Relaxed structures: In0.75Al0.25As/InAs0.6875P0.3125 on In0.75Al0.25As(001)

Each layer is strained to the substrate's lattice, and an alloy is one quasirandom cell.

Bulk InAs0.6875P0.3125, strained in its (001) plane (11 As, 16 In and 5 P atoms), relaxed in r2SCAN+rVV10:
32
Lattice="8.4584 0 0 0 8.4584 0 0 0 12.1443" pbc="T T T"
In 4.232 4.231 0.683
In 8.457 4.272 0.721
In 8.411 8.416 0.748
In 4.276 8.456 0.711
As 2.125 4.235 2.24
As 6.334 4.234 2.244
As 2.123 8.452 2.237
P 6.335 8.451 2.237
In 6.344 2.07 3.734
In 6.338 6.386 3.744
In 2.114 2.118 3.783
In 2.12 6.34 3.792
As 4.245 2.119 5.312
As 8.442 2.119 5.313
As 4.245 6.34 5.313
As 8.442 6.34 5.314
In 4.231 8.453 6.843
In 8.456 0.001 6.853
In 4.277 4.235 6.873
In 8.409 4.229 6.883
As 2.12 4.239 8.383
P 6.337 4.239 8.388
As 2.121 8.449 8.387
As 6.338 8.45 8.39
In 2.158 2.111 9.915
In 6.303 2.157 9.869
In 6.341 6.303 9.906
In 2.116 6.347 9.952
P 4.246 2.112 11.388
As 8.444 2.111 11.385
P 4.244 6.346 11.385
P 8.443 6.347 11.382

A superlattice of the two layers (5 Al, 42 As, 43 In and 6 P atoms), relaxed in r2SCAN:
96
Lattice="8.4584 0 0 0 8.4584 0 0 0 36.1297" pbc="T T T"
In 4.227 0.003 0.725
Al 4.236 4.227 0.722
In 8.451 4.231 0.754
In 0.003 8.456 0.769
As 2.236 4.238 2.171
As 6.221 4.231 2.173
As 2.138 8.446 2.282
As 6.321 8.455 2.269
In 2.184 2.139 3.756
In 6.277 2.136 3.756
In 2.186 6.316 3.798
In 6.279 6.32 3.769
As 8.457 2.128 5.187
As 8.444 6.333 5.229
As 4.231 2.117 5.407
As 4.254 6.341 5.449
Al 4.247 0.019 6.749
In 8.432 0.021 6.737
Al 4.248 4.21 6.745
In 8.431 4.211 6.739
As 2.221 0.001 8.131
As 2.213 4.228 8.104
As 6.227 0.102 8.224
As 6.237 4.128 8.199
In 6.286 6.329 9.65
In 2.169 2.13 9.657
Al 6.286 2.133 9.653
In 2.176 6.328 9.653
As 8.357 2.119 11.001
As 0.002 6.344 11.096
As 4.332 2.218 11.172
As 4.232 6.243 11.271
In 4.248 0.026 12.637
In 8.437 0.028 12.589
Al 4.246 4.206 12.645
In 8.443 4.206 12.6
As 2.206 4.203 14.045
As 2.1 0.02 14.12
As 6.252 4.222 14.072
As 6.356 0.005 14.165
In 2.132 6.327 15.615
In 6.33 6.318 15.647
In 2.124 2.127 15.658
In 6.335 2.138 15.663
As 0 2.122 17.185
As 4.231 2.104 17.21
As 0.008 6.336 17.159
As 4.224 6.352 17.196
In 0.003 4.236 18.713
In 4.227 4.229 18.725
In 8.424 8.451 18.723
In 4.264 8.456 18.762
As 6.349 4.23 20.249
P 6.356 8.456 20.233
As 2.104 0 20.257
As 2.111 4.228 20.256
In 6.35 2.068 21.736
In 6.352 6.389 21.734
In 2.109 2.119 21.798
In 2.106 6.338 21.794
As 4.25 2.119 23.305
As 8.439 2.12 23.318
As 4.249 6.34 23.288
As 8.439 6.339 23.316
In 8.456 -0.001 24.843
In 4.233 8.449 24.821
In 4.28 4.239 24.853
In 8.407 4.23 24.876
As 2.123 4.24 26.361
P 6.335 4.24 26.369
As 2.124 8.447 26.361
As 6.335 8.449 26.366
In 6.304 2.154 27.837
In 2.159 2.109 27.883
In 2.116 6.349 27.922
In 6.342 6.306 27.875
P 4.248 2.11 29.345
As 8.444 2.103 29.35
P 4.246 6.348 29.342
P 8.442 6.355 29.346
In 4.234 4.231 30.769
In 8.457 4.272 30.808
In 4.28 8.456 30.803
In 8.407 8.415 30.866
As 2.126 4.238 32.313
As 6.335 4.236 32.321
As 2.139 8.45 32.329
P 6.319 8.449 32.349
In 6.325 2.086 33.819
In 6.313 6.37 33.835
In 2.134 2.126 33.851
In 2.146 6.333 33.87
As 8.452 2.106 35.353
As 4.238 2.211 35.419
As 4.239 6.248 35.437
As 8.45 6.352 35.351
